Relaxed structures from a DFT study of interstitial O at the (103)[010] symmetric tilt grain boundary in C11b MoSi2

They can include metastable forms and reference structures, such as a clean host or a free molecule. Learned potentials proposed many of the starting structures, and made any amorphous part.

A periodic cell (Mo60OSi120), relaxed in r2SCAN with the first 15 atoms held:
181
Lattice="8.0044 6.1925 0 -8.0044 6.1925 0 0 0 24.2458" pbc="T T T"
Si -2.401 2.335 0
Si 0.8 2.334 0
Mo -4.002 4.344 0
Mo -0.8 4.344 0
Mo 2.401 4.343 0
Mo 5.603 4.344 0
Si -5.603 6.363 0
Si -2.401 6.364 0
Si 0.8 6.364 0
Si 4.002 6.364 0
Si 7.204 6.364 0
Si -4.002 8.527 0
Si -0.8 8.527 0
Si 2.401 8.527 0
Mo 0.8 10.536 0
Mo -0.807 1.858 2.015
Mo 2.396 1.857 2.014
Si -2.405 3.912 2.016
Si 0.799 3.912 2.018
Si 4 3.912 2.018
Si -7.206 5.992 2.016
Si -4.004 5.992 2.015
Si -0.801 5.992 2.016
Si 2.4 5.992 2.017
Si 5.601 5.992 2.017
Mo -2.405 8.05 2.014
Mo 0.798 8.05 2.015
Mo 3.998 8.048 2.017
Si -0.803 10.105 2.018
Si 2.4 10.105 2.016
Si 0.796 1.428 4.02
Si -4.003 3.515 4.046
Si -0.806 3.514 4.042
Si 2.4 3.512 4.048
Mo -5.603 5.572 4.029
Mo -2.404 5.572 4.029
Mo 0.801 5.573 4.032
Mo 4.001 5.57 4.038
Mo 7.201 5.573 4.032
Si -4.003 7.623 4.022
Si -0.799 7.621 4.02
Si 2.404 7.619 4.026
Si 5.598 7.62 4.026
Si -2.402 9.704 4.048
Si 0.804 9.707 4.042
Mo 0.786 3.088 6.036
Si -4.003 5.144 6.036
Si -0.807 5.142 6.031
Si 2.401 5.136 6.044
Si 5.602 5.135 6.044
Mo -4.003 9.275 6.045
Mo -0.787 9.281 6.036
Si 0.805 11.335 6.031
Si -0.802 1.032 6.065
Mo -2.407 3.082 6.052
Si -5.609 7.227 6.062
Si -2.397 7.227 6.063
Si 0.801 7.225 6.065
Si 4.002 7.217 6.081
Mo 2.407 9.275 6.053
Si -0.819 2.655 8.048
Si 2.37 2.669 8.045
Si 0.819 8.847 8.048
Si -2.37 8.862 8.045
Si 0.772 4.741 8.054
Si 4.002 4.687 8.109
Si -5.599 4.756 8.075
Si -2.406 4.756 8.075
Mo -7.213 6.794 8.065
Mo -4.002 6.804 8.068
Mo -0.791 6.795 8.065
Mo 2.413 6.784 8.106
Mo 5.592 6.784 8.106
Si 4.002 8.851 8.067
Si -0.772 10.933 8.054
Mo 2.217 4.27 10.027
Mo -2.215 10.462 10.028
Si -2.372 2.296 10.104
Si 0.768 2.268 10.078
Mo -4.001 4.336 10.088
Mo -0.834 4.344 10.086
Si -5.602 6.394 10.087
Si -2.402 6.394 10.087
Si 0.787 6.389 10.11
Si 7.218 6.39 10.11
Si 4.003 6.495 10.098
Si -4.002 8.465 10.055
Si -0.767 8.46 10.079
Si 2.373 8.489 10.104
Mo 0.836 10.537 10.087
O 4.003 4.851 11.01
Mo -0.774 1.892 12.14
Mo 2.411 1.881 12.121
Si -2.401 3.882 12.115
Si 0.821 3.901 12.116
Si -7.197 6.031 12.115
Si -4.002 6.038 12.109
Si -0.806 6.031 12.114
Mo 4.003 8.027 12.115
Mo -2.41 8.074 12.121
Mo 0.774 8.084 12.14
Si -0.82 10.094 12.117
Si 2.401 10.074 12.115
Si 2.272 6.112 12.238
Si 5.734 6.112 12.238
Si 4.003 3.819 12.374
Si 0.814 2.308 14.148
Mo -4.003 4.342 14.14
Mo -0.787 4.358 14.146
Si -5.606 6.4 14.141
Si -2.398 6.4 14.141
Si -0.814 8.5 14.149
Mo 0.787 10.55 14.146
Si -2.393 2.305 14.151
Mo 2.41 4.362 14.193
Mo 5.595 4.362 14.193
Si 0.766 6.429 14.193
Si 4.003 6.397 14.165
Si 7.239 6.43 14.193
Si -4.002 8.434 14.21
Si 2.393 8.498 14.152
Mo 0.809 0.634 16.177
Si -0.796 2.692 16.191
Si 2.398 2.691 16.207
Si -5.602 4.771 16.161
Si -2.402 4.771 16.16
Si 0.789 4.778 16.179
Si 4.003 4.775 16.185
Mo -4.002 6.814 16.173
Mo -0.809 6.826 16.177
Mo 2.397 6.829 16.177
Mo 5.608 6.829 16.178
Si -2.397 8.883 16.207
Si 0.797 8.884 16.191
Si 4.003 8.879 16.184
Si -0.788 10.97 16.179
Si -0.798 1.059 18.184
Mo -2.401 3.111 18.192
Mo 0.8 3.112 18.197
Mo 4.003 3.111 18.2
Si -4.001 5.161 18.211
Si -0.804 5.167 18.214
Si 2.401 5.168 18.216
Si 5.605 5.169 18.216
Si -5.599 7.248 18.186
Si -2.404 7.248 18.186
Si 0.8 7.251 18.184
Si 4.003 7.252 18.183
Mo -0.798 9.305 18.197
Mo 2.402 9.304 18.192
Si 0.805 11.359 18.214
Si 0.802 1.448 20.226
Si -4.001 3.532 20.2
Si -0.801 3.533 20.202
Si 2.402 3.535 20.204
Mo -5.601 5.591 20.215
Mo -2.401 5.591 20.215
Mo 0.8 5.591 20.215
Mo 4.004 5.591 20.214
Mo 7.207 5.591 20.215
Si -4.001 7.64 20.228
Si -0.8 7.641 20.226
Si 2.402 7.641 20.224
Si 5.605 7.641 20.224
Si -2.399 9.727 20.204
Si 0.804 9.726 20.202
Mo -0.797 1.868 22.227
Mo 2.405 1.869 22.228
Si -2.4 3.923 22.231
Si 0.802 3.924 22.231
Si 4.004 3.924 22.232
Si -7.202 6.004 22.233
Si -4.001 6.003 22.234
Si -0.799 6.004 22.233
Si 2.403 6.004 22.233
Si 5.605 6.004 22.233
Mo -2.398 8.061 22.228
Mo 0.804 8.06 22.227
Mo 4.006 8.06 22.227
Si -0.798 10.116 22.231
Si 2.403 10.115 22.231

A periodic cell (Mo60OSi120), relaxed in r2SCAN with the first 15 atoms held:
181
Lattice="8.0044 6.1925 0 -8.0044 6.1925 0 0 0 24.2458" pbc="T T T"
Si -2.401 2.335 0
Si 0.8 2.334 0
Mo -4.002 4.344 0
Mo -0.8 4.344 0
Mo 2.401 4.343 0
Mo 5.603 4.344 0
Si -5.603 6.363 0
Si -2.401 6.364 0
Si 0.8 6.364 0
Si 4.002 6.364 0
Si 7.204 6.364 0
Si -4.002 8.527 0
Si -0.8 8.527 0
Si 2.401 8.527 0
Mo 0.8 10.536 0
Mo -0.803 1.86 2.024
Mo 2.395 1.862 2.027
Si -2.404 3.916 2.015
Si 0.796 3.918 2.011
Si 4 3.917 2.011
Si -7.205 5.997 2.014
Si -4.007 5.997 2.014
Si -0.809 6 2.006
Si 2.399 6.001 2.002
Si 5.606 6 2.006
Mo -2.411 8.053 2.025
Mo 0.791 8.055 2.022
Mo 3.998 8.055 2.022
Si -0.804 10.109 2.015
Si 2.398 10.108 2.016
Si 0.796 1.432 4.025
Si -0.803 3.517 4.047
Si 2.399 3.517 4.041
Mo -5.605 5.578 4.042
Mo -2.406 5.576 4.038
Mo 0.789 5.582 4.016
Mo 4.009 5.581 4.016
Mo 7.204 5.576 4.038
Si -4.003 7.624 4.025
Si -0.809 7.632 4.021
Si 2.399 7.636 4.016
Si 5.606 7.632 4.021
Si -2.404 9.709 4.047
Si -4.004 3.519 4.051
Si 0.797 9.712 4.051
Si 2.399 5.197 5.927
Si -3.998 5.132 6.046
Si -0.812 5.16 6.01
Si 5.61 5.16 6.009
Mo 2.4 9.287 6.049
Si 0.792 11.324 6.046
Si -0.801 1.032 6.078
Mo -2.391 3.086 6.063
Mo 0.81 3.103 6.081
Mo 3.989 3.102 6.082
Si -5.605 7.203 6.053
Si -2.404 7.224 6.078
Si 0.789 7.241 6.061
Si 4.01 7.241 6.061
Mo -0.814 9.278 6.063
Si 2.4 2.466 8.041
Si 0.708 4.706 8.021
Si 4.094 4.705 8.021
Si -0.804 2.626 8.08
Si -5.604 4.733 8.097
Si -2.389 4.733 8.091
Mo -7.222 6.762 8.09
Mo -3.986 6.762 8.091
Mo -0.776 6.781 8.093
Mo 5.576 6.781 8.093
Mo 2.401 6.914 8.065
Si -2.4 8.817 8.081
Si 0.799 8.863 8.075
Si 4.001 8.863 8.075
Si -0.814 10.925 8.091
O 2.401 4.875 8.618
Si -2.399 2.279 10.118
Si 0.815 2.265 10.113
Mo -3.976 4.333 10.109
Mo -0.754 4.313 10.083
Mo 5.558 4.313 10.083
Si -5.604 6.351 10.132
Si -2.388 6.371 10.112
Si 7.19 6.371 10.112
Si -4.016 8.458 10.114
Si -0.802 8.472 10.118
Si 2.401 8.483 10.119
Mo 0.774 10.525 10.109
Si 0.794 6.421 10.186
Si 4.007 6.421 10.186
Mo 2.402 4.313 10.595
Mo -0.819 1.832 12.137
Si -2.409 3.873 12.145
Si -7.204 6.002 12.147
Si -4.002 6.002 12.147
Si -0.806 6.024 12.143
Si 5.61 6.025 12.144
Mo -5.603 7.997 12.148
Mo -2.382 8.025 12.138
Si -0.793 10.066 12.145
Si 2.402 10.08 12.148
Si 0.64 3.824 12.207
Si 4.164 3.824 12.207
Si 2.402 6.18 12.198
Mo 0.787 8.081 12.157
Mo 4.017 8.081 12.157
Mo 2.403 4.333 14.089
Si -2.406 2.278 14.173
Si 0.79 2.254 14.163
Mo -4.002 4.333 14.185
Mo -0.807 4.331 14.16
Si -5.602 6.374 14.163
Si -2.404 6.384 14.168
Si 0.79 6.397 14.171
Si 4.015 6.397 14.172
Si 7.21 6.384 14.168
Si -3.99 8.446 14.163
Si -0.794 8.47 14.173
Si 2.402 8.489 14.18
Mo -2.393 10.524 14.161
Mo 0.802 10.525 14.185
Mo 0.806 0.623 16.178
Si -0.802 2.67 16.2
Si 2.403 2.679 16.19
Si 0.806 4.746 16.157
Si 4 4.746 16.157
Si -5.602 4.756 16.179
Si -2.413 4.761 16.185
Mo -4.004 6.815 16.178
Mo -0.8 6.803 16.176
Mo 2.403 6.791 16.169
Mo 5.606 6.803 16.177
Si -2.396 8.863 16.2
Si 0.802 8.862 16.203
Si 4.004 8.862 16.203
Si -0.786 10.954 16.185
Si -0.798 1.043 18.186
Mo -2.398 3.096 18.198
Mo 0.804 3.098 18.189
Mo 4.003 3.098 18.19
Si -4.002 5.153 18.218
Si -0.796 5.15 18.213
Si 2.404 5.153 18.211
Si 5.603 5.15 18.213
Si -5.601 7.237 18.186
Si -2.399 7.235 18.186
Si 0.804 7.234 18.185
Si 4.004 7.234 18.185
Mo -0.799 9.289 18.198
Mo 2.404 9.287 18.199
Si 0.805 11.345 18.218
Si 0.804 1.439 20.226
Si -3.999 3.523 20.203
Si -0.797 3.524 20.201
Si 2.404 3.525 20.2
Mo -5.6 5.582 20.215
Mo -2.398 5.581 20.215
Mo 0.804 5.58 20.213
Mo 4.005 5.58 20.213
Mo 7.207 5.581 20.215
Si -4 7.632 20.226
Si -0.798 7.631 20.226
Si 2.404 7.631 20.225
Si 5.606 7.63 20.225
Si -2.399 9.716 20.202
Si 0.803 9.715 20.203
Mo -0.794 1.862 22.228
Mo 2.407 1.862 22.23
Si -2.398 3.917 22.229
Si 0.804 3.917 22.229
Si 4.006 3.917 22.229
Si -7.202 5.998 22.231
Si -3.999 5.998 22.231
Si -0.797 5.998 22.231
Si 2.404 5.998 22.23
Si 5.605 5.999 22.231
Mo -2.395 8.055 22.228
Mo 0.807 8.055 22.228
Mo 4.008 8.054 22.228
Si -0.797 10.11 22.229
Si 2.405 10.11 22.23

A periodic cell (Mo60OSi120), relaxed in r2SCAN with the first 15 atoms held:
181
Lattice="8.0044 6.1925 0 -8.0044 6.1925 0 0 0 24.2458" pbc="T T T"
Si -2.401 2.335 0
Si 0.8 2.334 0
Mo -4.002 4.344 0
Mo -0.8 4.344 0
Mo 2.401 4.343 0
Mo 5.603 4.344 0
Si -5.603 6.363 0
Si -2.401 6.364 0
Si 0.8 6.364 0
Si 4.002 6.364 0
Si 7.204 6.364 0
Si -4.002 8.527 0
Si -0.8 8.527 0
Si 2.401 8.527 0
Mo 0.8 10.536 0
Mo -0.832 1.855 2.016
Mo 2.37 1.855 2.014
Si -2.417 3.91 2.018
Si 0.784 3.91 2.017
Si 3.986 3.911 2.016
Si -7.219 5.99 2.016
Si -4.018 5.99 2.015
Si -0.816 5.989 2.015
Si 2.385 5.99 2.016
Si 5.587 5.991 2.016
Mo -2.431 8.047 2.012
Mo 0.772 8.048 2.013
Mo 3.972 8.047 2.017
Si -0.816 10.103 2.017
Si 2.387 10.103 2.017
Si 0.781 1.425 4.023
Si -4.02 3.512 4.048
Si -0.82 3.51 4.048
Si 2.38 3.511 4.043
Mo -5.62 5.569 4.028
Mo -2.419 5.566 4.029
Mo 0.784 5.567 4.028
Mo 3.984 5.57 4.032
Mo 7.186 5.571 4.03
Si -4.019 7.619 4.019
Si -0.815 7.617 4.017
Si 2.385 7.618 4.024
Si 5.585 7.619 4.026
Si -2.419 9.703 4.041
Si 0.786 9.703 4.04
Mo 0.779 3.08 6.05
Mo 3.977 3.08 6.035
Si -4.021 5.137 6.039
Si -0.82 5.134 6.036
Si 2.384 5.135 6.035
Si 5.586 5.136 6.034
Mo -0.802 9.272 6.02
Si 0.786 11.33 6.032
Si -0.82 1.027 6.071
Mo -2.42 3.078 6.058
Si -5.616 7.221 6.058
Si -2.418 7.216 6.058
Si 0.781 7.219 6.062
Si 3.981 7.219 6.072
Mo 2.386 9.277 6.052
Si 2.381 2.655 8.048
Si -2.417 8.822 8.012
Si 0.784 8.848 8.049
Si -0.828 2.654 8.07
Si -5.619 4.746 8.082
Si -2.422 4.742 8.085
Si 0.774 4.743 8.069
Si 3.99 4.74 8.073
Mo -7.222 6.792 8.068
Mo -4.027 6.79 8.065
Mo -0.812 6.772 8.065
Mo 2.374 6.796 8.07
Mo 5.571 6.789 8.095
Si 3.983 8.851 8.068
Si -0.813 10.902 8.052
Mo -2.363 10.385 9.918
Si 7.229 6.398 10.046
Si -2.446 2.244 10.125
Si 0.79 2.274 10.092
Mo -4.027 4.339 10.088
Mo -0.831 4.327 10.101
Mo 2.363 4.31 10.064
Si -5.616 6.387 10.098
Si -2.42 6.388 10.091
Si 0.771 6.383 10.088
Si 3.913 6.412 10.112
Si -4.02 8.466 10.096
Si -0.815 8.454 10.062
Si 2.37 8.49 10.103
Mo 0.782 10.53 10.117
O 4.894 5.398 11.404
Mo -0.795 1.878 12.128
Mo 2.393 1.863 12.125
Si -2.41 3.9 12.123
Si 0.802 3.89 12.116
Si 3.968 3.919 12.108
Si -7.212 6.031 12.131
Si -4.004 6.039 12.118
Si -0.81 6.037 12.12
Si 2.369 6.062 12.116
Mo -2.421 8.072 12.117
Mo 0.783 8.061 12.125
Si -0.787 10.052 12.126
Si 2.389 10.101 12.135
Mo 3.944 8.152 12.16
Si 5.633 6.314 12.587
Mo 2.432 4.361 14.14
Si -2.39 6.419 14.146
Si -3.982 8.5 14.142
Si -0.792 8.498 14.148
Si 0.83 2.321 14.151
Si -2.397 2.35 14.186
Mo -3.975 4.374 14.166
Mo -0.774 4.356 14.16
Mo 5.658 4.376 14.203
Si -5.576 6.418 14.152
Si 0.795 6.419 14.153
Si 3.93 6.427 14.217
Si 7.334 6.42 14.243
Si 2.396 8.51 14.165
Mo 0.833 10.547 14.175
Mo 0.83 0.646 16.192
Si -0.779 2.701 16.198
Si 2.423 2.7 16.189
Si -5.583 4.784 16.172
Si -2.386 4.787 16.167
Si 0.813 4.783 16.167
Si 4.024 4.778 16.176
Mo -3.985 6.839 16.178
Mo -0.785 6.83 16.175
Mo 2.41 6.832 16.184
Mo 5.622 6.837 16.191
Si -2.382 8.887 16.197
Si 0.814 8.888 16.195
Si 4.013 8.896 16.203
Si -0.78 10.964 16.19
Si -0.783 1.066 18.189
Mo -2.384 3.121 18.199
Mo 0.82 3.118 18.196
Mo 4.019 3.12 18.198
Si -3.983 5.174 18.213
Si -0.783 5.172 18.211
Si 2.417 5.173 18.215
Si 5.621 5.175 18.218
Si -5.574 7.26 18.192
Si -2.383 7.256 18.184
Si 0.81 7.257 18.19
Si 4.021 7.256 18.188
Mo -0.781 9.31 18.202
Mo 2.417 9.309 18.2
Si 0.823 11.366 18.22
Si 0.819 1.453 20.226
Si -3.984 3.538 20.203
Si -0.782 3.538 20.202
Si 2.42 3.539 20.203
Mo -5.583 5.595 20.218
Mo -2.383 5.595 20.216
Mo 0.818 5.594 20.216
Mo 4.019 5.596 20.218
Mo 7.223 5.596 20.218
Si -3.983 7.646 20.228
Si -0.784 7.644 20.228
Si 2.418 7.645 20.227
Si 5.62 7.646 20.227
Si -2.384 9.731 20.203
Si 0.818 9.731 20.205
Mo -0.77 1.87 22.228
Si -2.386 3.926 22.231
Si 0.816 3.925 22.232
Si 4.018 3.926 22.232
Si -7.187 6.006 22.235
Si -3.985 6.006 22.234
Si -0.785 6.005 22.234
Si 2.416 6.006 22.234
Si 5.619 6.006 22.234
Mo -5.573 8.063 22.228
Mo -2.372 8.063 22.229
Mo 0.83 8.062 22.229
Mo 4.032 8.063 22.229
Si -0.785 10.119 22.232
Si 2.417 10.118 22.232

A periodic cell (Mo60OSi120), relaxed in r2SCAN with the first 15 atoms held:
181
Lattice="8.0044 6.1925 0 -8.0044 6.1925 0 0 0 24.2458" pbc="T T T"
Si -2.401 2.335 0
Si 0.8 2.334 0
Mo -4.002 4.344 0
Mo -0.8 4.344 0
Mo 2.401 4.343 0
Mo 5.603 4.344 0
Si -5.603 6.363 0
Si -2.401 6.364 0
Si 0.8 6.364 0
Si 4.002 6.364 0
Si 7.204 6.364 0
Si -4.002 8.527 0
Si -0.8 8.527 0
Si 2.401 8.527 0
Mo 0.8 10.536 0
Mo -0.76 1.855 2.013
Si -2.381 3.91 2.017
Si 0.822 3.911 2.016
Si 4.025 3.911 2.016
Si -7.18 5.989 2.015
Si -3.979 5.99 2.015
Si -0.777 5.99 2.016
Si 2.425 5.991 2.016
Si 5.628 5.99 2.016
Mo -5.56 8.047 2.012
Mo -2.357 8.047 2.014
Mo 0.844 8.048 2.016
Mo 4.045 8.047 2.017
Si -0.778 10.102 2.018
Si 2.424 10.102 2.018
Si 0.823 1.424 4.017
Si -3.976 3.511 4.048
Si -0.778 3.511 4.04
Si 2.428 3.511 4.041
Mo -5.578 5.566 4.028
Mo -2.377 5.569 4.028
Mo 0.826 5.571 4.03
Mo 4.028 5.57 4.032
Si -3.978 7.619 4.019
Si -0.773 7.617 4.023
Si 2.427 7.619 4.026
Si 5.627 7.618 4.024
Si -2.371 9.703 4.043
Si 0.829 9.703 4.048
Mo -0.776 11.76 4.028
Mo 0.81 3.08 6.019
Si -3.975 5.137 6.039
Si -0.777 5.138 6.032
Si 2.427 5.135 6.034
Si 5.629 5.135 6.035
Mo -3.968 9.273 6.035
Si 0.828 11.326 6.036
Si -0.771 1.027 6.062
Mo -2.378 3.085 6.052
Si -5.578 7.216 6.057
Si -2.379 7.221 6.058
Si 0.829 7.219 6.071
Si 4.033 7.219 6.072
Mo -0.771 9.273 6.05
Mo 2.429 9.27 6.058
Si 2.424 2.63 8.011
Si -0.776 2.655 8.049
Si -2.372 8.847 8.048
Si -5.573 4.742 8.085
Si -2.377 4.745 8.082
Si 0.822 4.708 8.052
Si 4.023 4.74 8.073
Mo -7.184 6.771 8.065
Mo -3.969 6.79 8.065
Mo -0.774 6.793 8.068
Mo 2.443 6.789 8.095
Mo 5.639 6.796 8.07
Si 0.836 8.846 8.07
Si 4.029 8.85 8.068
Si -0.766 10.936 8.07
Mo 2.373 4.192 9.917
Si 0.782 6.398 10.046
Si -2.361 2.297 10.102
Si 0.823 2.262 10.061
Mo -3.962 4.34 10.088
Mo -0.769 4.337 10.113
Si -5.577 6.388 10.091
Si -2.381 6.387 10.097
Si 4.099 6.412 10.111
Si 7.24 6.383 10.088
Si 2.453 8.437 10.125
Si -3.977 8.466 10.096
Si -0.782 8.467 10.092
Mo -2.35 10.504 10.067
Mo 0.845 10.519 10.101
O 3.116 5.396 11.408
Mo -0.782 1.869 12.125
Mo 2.422 1.879 12.116
Si -2.388 3.908 12.133
Si 0.789 3.86 12.125
Si 4.037 3.919 12.108
Si -7.193 6.037 12.119
Si -3.999 6.039 12.119
Si -0.792 6.031 12.129
Si 5.637 6.063 12.118
Mo -2.393 8.055 12.126
Mo 0.796 8.071 12.128
Si -0.801 10.082 12.118
Si 2.411 10.091 12.123
Mo 4.061 8.151 12.159
Si 2.369 6.311 12.586
Si 0.786 2.305 14.148
Mo 5.562 4.36 14.143
Si -5.621 6.419 14.146
Si -4.028 8.5 14.143
Si -2.403 2.318 14.165
Mo -4.042 4.373 14.167
Mo -0.844 4.356 14.172
Mo 2.338 4.376 14.202
Si -2.435 6.417 14.152
Si 0.666 6.42 14.242
Si 4.069 6.427 14.217
Si 7.203 6.419 14.153
Si -0.837 8.513 14.151
Si 2.389 8.542 14.186
Mo 0.762 10.549 14.159
Mo 0.777 0.638 16.174
Si -0.821 2.696 16.195
Si 2.375 2.694 16.197
Si -5.625 4.787 16.167
Si -2.429 4.784 16.172
Si 0.774 4.771 16.189
Si 3.974 4.777 16.176
Mo -4.027 6.839 16.178
Mo -0.838 6.838 16.191
Mo 2.375 6.838 16.191
Mo 5.587 6.832 16.184
Si -2.43 8.892 16.19
Si 0.772 8.893 16.198
Si 3.984 8.896 16.203
Si -0.821 10.975 16.167
Si -0.818 1.065 18.19
Mo -2.424 3.117 18.2
Mo 0.774 3.118 18.201
Mo 3.978 3.12 18.198
Si -4.029 5.173 18.212
Si -0.831 5.174 18.219
Si 2.376 5.176 18.218
Si 5.579 5.173 18.215
Si -5.629 7.256 18.184
Si -2.437 7.26 18.192
Si 0.775 7.258 18.189
Si 3.976 7.257 18.188
Mo -0.827 9.311 18.196
Mo 2.377 9.313 18.199
Si 0.775 11.365 18.211
Si 0.777 1.452 20.228
Si -4.028 3.538 20.202
Si -0.826 3.538 20.205
Si 2.376 3.539 20.203
Mo -5.629 5.595 20.216
Mo -2.428 5.595 20.218
Mo 0.774 5.596 20.218
Mo 3.978 5.596 20.218
Mo 7.18 5.595 20.216
Si -4.029 7.646 20.228
Si -0.826 7.645 20.226
Si 2.376 7.646 20.227
Si 5.579 7.645 20.226
Si -2.428 9.731 20.203
Si 0.774 9.731 20.201
Mo -0.843 1.87 22.229
Mo 2.358 1.871 22.229
Si -2.424 3.925 22.232
Si 0.779 3.926 22.232
Si 3.981 3.926 22.232
Si -7.227 6.005 22.234
Si -4.026 6.006 22.234
Si -0.825 6.006 22.234
Si 2.378 6.006 22.234
Si 5.581 6.006 22.234
Mo -2.445 8.063 22.228
Mo 0.757 8.063 22.228
Mo 3.959 8.063 22.229
Si -0.822 10.118 22.232
Si 2.38 10.118 22.231

A periodic cell (Mo60OSi120), relaxed in r2SCAN with the first 15 atoms held:
181
Lattice="8.0044 6.1925 0 -8.0044 6.1925 0 0 0 24.2458" pbc="T T T"
Si -2.401 2.335 0
Si 0.8 2.334 0
Mo -4.002 4.344 0
Mo -0.8 4.344 0
Mo 2.401 4.343 0
Mo 5.603 4.344 0
Si -5.603 6.363 0
Si -2.401 6.364 0
Si 0.8 6.364 0
Si 4.002 6.364 0
Si 7.204 6.364 0
Si -4.002 8.527 0
Si -0.8 8.527 0
Si 2.401 8.527 0
Mo 0.8 10.536 0
Mo -0.832 1.855 2.015
Mo 2.372 1.854 2.012
Si -2.418 3.91 2.017
Si 0.784 3.911 2.016
Si 3.987 3.911 2.017
Si -7.22 5.99 2.015
Si -4.018 5.989 2.015
Si -0.817 5.99 2.016
Si 2.385 5.991 2.016
Si 5.588 5.99 2.016
Mo -2.429 8.048 2.014
Mo 0.771 8.047 2.017
Mo 3.971 8.048 2.016
Si -0.815 10.103 2.017
Si 2.385 10.102 2.018
Si 0.783 1.426 4.019
Si -4.022 3.51 4.048
Si -0.822 3.511 4.043
Si 2.384 3.511 4.041
Mo -5.621 5.566 4.029
Mo -2.418 5.567 4.028
Mo 0.782 5.57 4.032
Mo 3.984 5.571 4.03
Mo 7.187 5.569 4.028
Si -4.017 7.617 4.017
Si -0.816 7.618 4.024
Si 2.383 7.619 4.026
Si 5.583 7.617 4.023
Si -2.415 9.703 4.04
Si 0.783 9.704 4.049
Mo -2.423 3.08 6.05
Mo 0.775 3.08 6.035
Si -4.022 5.134 6.036
Si -0.818 5.135 6.035
Si 2.384 5.135 6.034
Si 5.588 5.138 6.033
Mo -4.004 9.272 6.02
Si 0.782 11.329 6.039
Si -0.814 1.029 6.058
Si -5.619 7.216 6.058
Si -2.421 7.219 6.062
Si 0.779 7.219 6.072
Si 3.983 7.219 6.071
Mo -0.816 9.277 6.052
Mo 2.382 9.27 6.058
Si 2.386 2.63 8.012
Si -0.821 2.655 8.048
Si -2.417 8.848 8.049
Si -5.624 4.742 8.085
Si -2.427 4.743 8.069
Si 0.788 4.74 8.074
Si 3.99 4.709 8.053
Mo -7.229 6.79 8.065
Mo -4.014 6.772 8.065
Mo -0.828 6.796 8.07
Mo 2.369 6.789 8.095
Mo 5.585 6.792 8.069
Si 3.975 8.846 8.07
Si 0.782 8.851 8.068
Si -0.816 10.938 8.082
Mo 2.44 4.192 9.918
Si 4.027 6.398 10.046
Si -2.411 2.274 10.092
Si 0.782 2.273 10.097
Mo -4.032 4.327 10.101
Mo -0.839 4.31 10.064
Mo 5.585 4.337 10.116
Si -5.622 6.388 10.091
Si -2.43 6.383 10.088
Si 0.71 6.413 10.111
Si 7.191 6.387 10.098
Si 2.357 8.437 10.125
Si -4.016 8.454 10.062
Si -0.832 8.491 10.103
Mo 0.776 10.532 10.087
O 1.691 5.397 11.405
Mo -0.808 1.863 12.125
Mo 2.382 1.879 12.117
Si -2.4 3.89 12.116
Si 0.767 3.92 12.108
Si 4.015 3.86 12.125
Si -7.206 6.039 12.118
Si -4.012 6.036 12.119
Si 5.596 6.031 12.131
Si -0.833 6.063 12.116
Mo -2.418 8.062 12.125
Mo 4.008 8.071 12.128
Si -0.813 10.101 12.135
Si 2.393 10.092 12.122
Mo 0.742 8.152 12.16
Si 2.431 6.313 12.586
Si 0.821 2.308 14.142
Mo -0.77 4.361 14.14
Si -5.591 6.419 14.146
Si -3.993 8.498 14.148
Si -2.372 2.321 14.151
Mo -3.975 4.356 14.159
Mo 2.456 4.377 14.202
Si -2.406 6.419 14.153
Si 0.728 6.427 14.217
Si 4.132 6.42 14.243
Si 7.231 6.418 14.152
Si -0.806 8.51 14.166
Si 2.406 8.543 14.186
Mo -2.369 10.548 14.175
Mo 0.827 10.566 14.166
Mo 0.818 0.647 16.178
Si -0.778 2.7 16.189
Si 2.421 2.694 16.197
Si -5.588 4.787 16.167
Si -2.388 4.783 16.166
Si 0.822 4.778 16.176
Si 4.023 4.771 16.19
Mo -3.986 6.83 16.175
Mo -0.792 6.832 16.184
Mo 2.42 6.837 16.191
Mo 5.633 6.839 16.192
Si -2.388 8.888 16.195
Si 0.812 8.896 16.203
Si 4.023 8.893 16.198
Si -0.78 10.977 16.172
Si -0.772 1.068 18.192
Mo -2.381 3.118 18.196
Mo 0.817 3.12 18.198
Mo 4.021 3.118 18.202
Si -3.985 5.172 18.211
Si -0.784 5.173 18.215
Si 2.42 5.176 18.218
Si 5.626 5.174 18.22
Si -5.585 7.256 18.184
Si -2.391 7.257 18.19
Si 0.819 7.256 18.187
Si 4.02 7.258 18.189
Mo -0.785 9.309 18.2
Mo 2.419 9.313 18.199
Si 0.82 11.366 18.212
Si 0.82 1.454 20.228
Si -3.984 3.539 20.201
Si -0.782 3.539 20.203
Si 2.419 3.539 20.203
Mo -5.585 5.595 20.216
Mo -2.384 5.595 20.216
Mo 0.817 5.596 20.218
Mo 4.021 5.596 20.218
Mo 7.224 5.595 20.218
Si -3.986 7.645 20.228
Si -0.783 7.645 20.227
Si 2.419 7.646 20.227
Si 5.621 7.645 20.226
Si -2.383 9.731 20.205
Si 0.819 9.731 20.202
Mo -0.771 1.87 22.228
Si -2.386 3.925 22.232
Si 0.816 3.926 22.232
Si 4.018 3.926 22.233
Si -7.187 6.006 22.234
Si -3.987 6.005 22.234
Si -0.785 6.006 22.234
Si 2.417 6.006 22.234
Si 5.62 6.006 22.235
Mo -5.574 8.063 22.228
Mo -2.372 8.062 22.229
Mo 0.83 8.063 22.228
Mo 4.032 8.063 22.228
Si -0.784 10.118 22.232
Si 2.417 10.118 22.231
